Relaxed structures: P6/mmm YB2(10-11) on P63/mmc Ru(0001)

5 cells of YB2(10-11) on 12 of Ru(0001), with [1-543] along [1-100]; the film is strained by −1.7% and −2.6% in the plane and +0.8% along its normal. The learned potential PET-MAD placed the film on the substrate, for up to three pairs of terminations. DFT then relaxed up to 6 Å on each side of the interface, with the rest of the substrate held and the rest of the film rigid, and the same atoms of each slab alone.

The interface (60 B, 72 Ru and 30 Y atoms), relaxed in r2SCAN+rVV10:
162
Lattice="0 9.3502 0 -8.0975 -4.6751 0 0 0 38.4" pbc="T T F"
Ru -8.097 -3.118 6.931
Ru -6.747 -0.78 6.931
Ru -4.048 -0.78 6.931
Ru -8.097 1.557 6.931
Ru -5.397 1.557 6.931
Ru -2.698 1.557 6.931
Ru -6.747 3.895 6.931
Ru -4.048 3.895 6.931
Ru -1.349 3.895 6.931
Ru -5.397 6.232 6.931
Ru -2.698 6.232 6.931
Ru -1.349 8.57 6.931
Ru -6.748 -3.896 8.984
Ru -5.398 -1.558 8.984
Ru -2.699 -1.558 8.984
Ru -6.748 0.78 8.984
Ru -4.049 0.78 8.984
Ru -1.349 0.779 8.984
Ru -5.398 3.117 8.984
Ru -2.699 3.117 8.984
Ru 0 3.117 8.984
Ru -4.049 5.455 8.984
Ru -1.349 5.455 8.984
Ru 0 7.792 8.984
Ru -5.399 -3.118 11.135
Ru -6.749 -0.78 11.135
Ru -4.049 -0.78 11.135
Ru -1.35 -0.78 11.135
Ru -5.399 1.557 11.135
Ru -2.7 1.557 11.135
Ru -0.001 1.557 11.135
Ru -6.749 3.895 11.135
Ru -4.049 3.895 11.135
Ru -1.35 3.895 11.135
Ru -2.7 6.232 11.135
Ru -0.001 6.232 11.135
Ru -8.096 -1.565 13.284
Ru -5.391 -1.568 13.269
Ru -2.695 -1.545 13.274
Ru -6.724 0.768 13.284
Ru -4.052 0.78 13.283
Ru -1.342 0.798 13.283
Ru -8.076 3.125 13.283
Ru -5.419 3.107 13.289
Ru -2.699 3.119 13.268
Ru -6.762 5.438 13.29
Ru -4.054 5.443 13.262
Ru -1.333 5.45 13.272
Ru -2.666 6.247 15.316
Ru -8.063 -3.106 15.445
Ru -5.449 -3.137 15.391
Ru -6.751 -0.807 15.401
Ru -4.026 -0.769 15.381
Ru -1.329 -0.765 15.376
Ru -8.069 1.561 15.375
Ru -5.367 1.573 15.445
Ru -2.723 1.556 15.402
Ru -4.088 3.854 15.388
Ru -1.326 3.903 15.379
Ru -6.715 3.909 15.458
Ru -4.008 5.462 17.318
Ru -5.266 -1.65 17.427
Ru -2.701 3.249 17.419
Ru -1.407 5.456 17.419
Ru -2.712 7.719 17.421
Ru -6.659 0.691 17.451
Ru -1.367 0.878 17.451
Ru -8.071 3.119 17.459
Ru -4.029 0.652 17.616
Ru -0.09 3.181 17.618
Ru -6.871 -3.896 17.86
Ru -5.453 2.993 17.86
B -3.761 -1.814 19.386
B -5.389 1.041 19.36
B -0.431 1.802 19.359
B -6.973 3.751 19.38
B -2.09 4.643 19.379
Y -6.387 -1.504 19.84
Y -1.527 -0.582 19.79
Y -7.999 1.283 19.79
Y -3.131 2.21 19.841
Y -4.767 5.028 19.846
B -4.12 -0.164 20.133
B -0.839 3.503 20.133
B -2.523 6.323 20.113
B -7.303 -3.95 20.175
B -5.707 2.642 20.174
B -6.354 -3.386 21.717
B -7.979 -0.589 21.701
B -3.135 0.372 21.703
B -4.745 3.179 21.718
B -1.523 6.896 21.678
Y -4.115 -2.06 22.035
Y -2.478 4.456 22.032
Y -5.731 0.747 22.057
Y -0.856 1.652 22.055
Y -7.352 3.532 22.069
B -6.709 -1.711 22.484
B -1.866 -0.782 22.462
B -3.47 2.03 22.484
B -5.081 4.838 22.49
B -0.243 5.759 22.459
B -5.763 -1.164 23.992
B -0.907 -0.232 23.985
B -7.386 1.638 23.987
B -2.524 2.575 23.994
B -4.142 5.381 23.994
Y -6.743 -3.602 24.365
Y -3.504 0.138 24.365
Y -5.124 2.943 24.365
Y -0.265 3.878 24.365
Y -1.885 6.683 24.365
B -4.484 -2.298 24.748
B -6.104 0.507 24.748
B -1.245 1.442 24.748
B -7.723 3.312 24.748
B -2.865 4.247 24.748
B -3.524 -1.743 26.295
B -5.144 1.061 26.295
B -0.285 1.996 26.295
B -6.763 3.867 26.295
B -1.905 4.802 26.295
Y -6.122 -1.373 26.678
Y -1.263 -0.438 26.678
Y -7.741 1.432 26.678
Y -2.883 2.367 26.678
Y -4.502 5.172 26.678
B -7.096 -3.806 27.051
B -3.857 -0.066 27.051
B -5.477 2.739 27.051
B -0.619 3.674 27.051
B -2.238 6.479 27.051
B -6.133 -3.249 28.651
B -7.753 -0.443 28.651
B -2.894 0.492 28.651
B -4.514 3.297 28.651
B -1.275 7.037 28.651
Y -3.861 -1.938 28.93
Y -5.481 0.867 28.93
Y -0.622 1.802 28.93
Y -7.1 3.672 28.93
Y -2.242 4.607 28.93
B -6.489 -1.584 29.376
B -1.63 -0.649 29.376
B -3.25 2.156 29.376
B -4.869 4.961 29.376
B -0.011 5.896 29.376
B -5.456 -0.989 30.894
B -0.598 -0.054 30.894
B -7.076 1.816 30.894
B -2.217 2.751 30.894
B -3.837 5.556 30.894
B -4.171 -2.118 31.391
B -5.79 0.687 31.391
B -0.932 1.622 31.391
B -7.41 3.492 31.391
B -2.551 4.427 31.391
Y -6.438 -3.425 31.463
Y -8.057 -0.62 31.463
Y -3.199 0.315 31.463
Y -4.819 3.12 31.463
Y -1.579 6.861 31.463

The strained slab of P6/mmm YB2(10-11) alone (60 B and 30 Y atoms), relaxed in r2SCAN+rVV10:
90
Lattice="0 9.3502 0 -8.0975 -4.6751 0 0 0 25.6" pbc="T T F"
Y -6.383 -1.521 6.888
Y -1.525 -0.586 6.888
Y -8.003 1.284 6.888
Y -3.144 2.219 6.888
Y -4.764 5.024 6.888
B -3.787 -1.895 6.964
B -5.407 0.91 6.964
B -0.548 1.844 6.964
B -7.026 3.715 6.964
B -2.168 4.65 6.964
B -7.37 -3.962 7.466
B -4.131 -0.222 7.466
B -5.751 2.583 7.466
B -0.892 3.518 7.466
B -2.511 6.323 7.466
B -6.346 -3.368 8.962
B -7.966 -0.562 8.962
B -3.108 0.372 8.962
B -4.727 3.177 8.962
B -1.488 6.918 8.962
Y -4.14 -2.09 9.39
Y -5.76 0.715 9.39
Y -0.901 1.65 9.39
Y -7.379 3.52 9.39
Y -2.521 4.455 9.39
B -6.715 -1.714 9.705
B -1.856 -0.779 9.706
B -3.475 2.026 9.706
B -5.095 4.831 9.706
B -0.237 5.767 9.706
B -5.759 -1.162 11.279
B -0.901 -0.226 11.279
B -7.379 1.644 11.279
B -2.52 2.579 11.279
B -4.14 5.384 11.279
Y -6.739 -3.598 11.645
Y -3.5 0.142 11.645
Y -5.12 2.947 11.645
Y -0.261 3.882 11.645
Y -1.881 6.687 11.645
B -4.48 -2.294 12.028
B -6.1 0.511 12.028
B -1.241 1.446 12.028
B -7.719 3.317 12.028
B -2.861 4.252 12.028
B -3.52 -1.739 13.575
B -5.14 1.066 13.575
B -0.281 2.001 13.575
B -6.759 3.871 13.575
B -1.901 4.806 13.575
Y -6.118 -1.369 13.958
Y -1.259 -0.434 13.958
Y -7.737 1.436 13.958
Y -2.879 2.371 13.958
Y -4.498 5.176 13.958
B -7.093 -3.802 14.331
B -3.854 -0.062 14.331
B -5.473 2.743 14.331
B -0.615 3.678 14.331
B -2.234 6.483 14.331
B -6.129 -3.244 15.931
B -7.749 -0.439 15.931
B -2.89 0.496 15.931
B -4.51 3.301 15.931
B -1.271 7.041 15.931
Y -3.857 -1.934 16.21
Y -5.477 0.871 16.21
Y -0.618 1.806 16.21
Y -7.096 3.676 16.21
Y -2.238 4.611 16.21
B -6.485 -1.58 16.656
B -1.626 -0.645 16.656
B -3.246 2.16 16.656
B -4.865 4.965 16.656
B -0.007 5.9 16.656
B -5.452 -0.985 18.174
B -0.594 -0.05 18.174
B -7.072 1.82 18.174
B -2.213 2.756 18.174
B -3.833 5.561 18.174
Y -6.434 -3.42 18.743
B -4.167 -2.114 18.671
Y -8.054 -0.615 18.743
Y -3.195 0.32 18.743
B -5.786 0.691 18.671
B -0.928 1.626 18.671
Y -4.815 3.125 18.743
B -7.406 3.496 18.671
B -2.547 4.431 18.671
Y -1.576 6.865 18.743
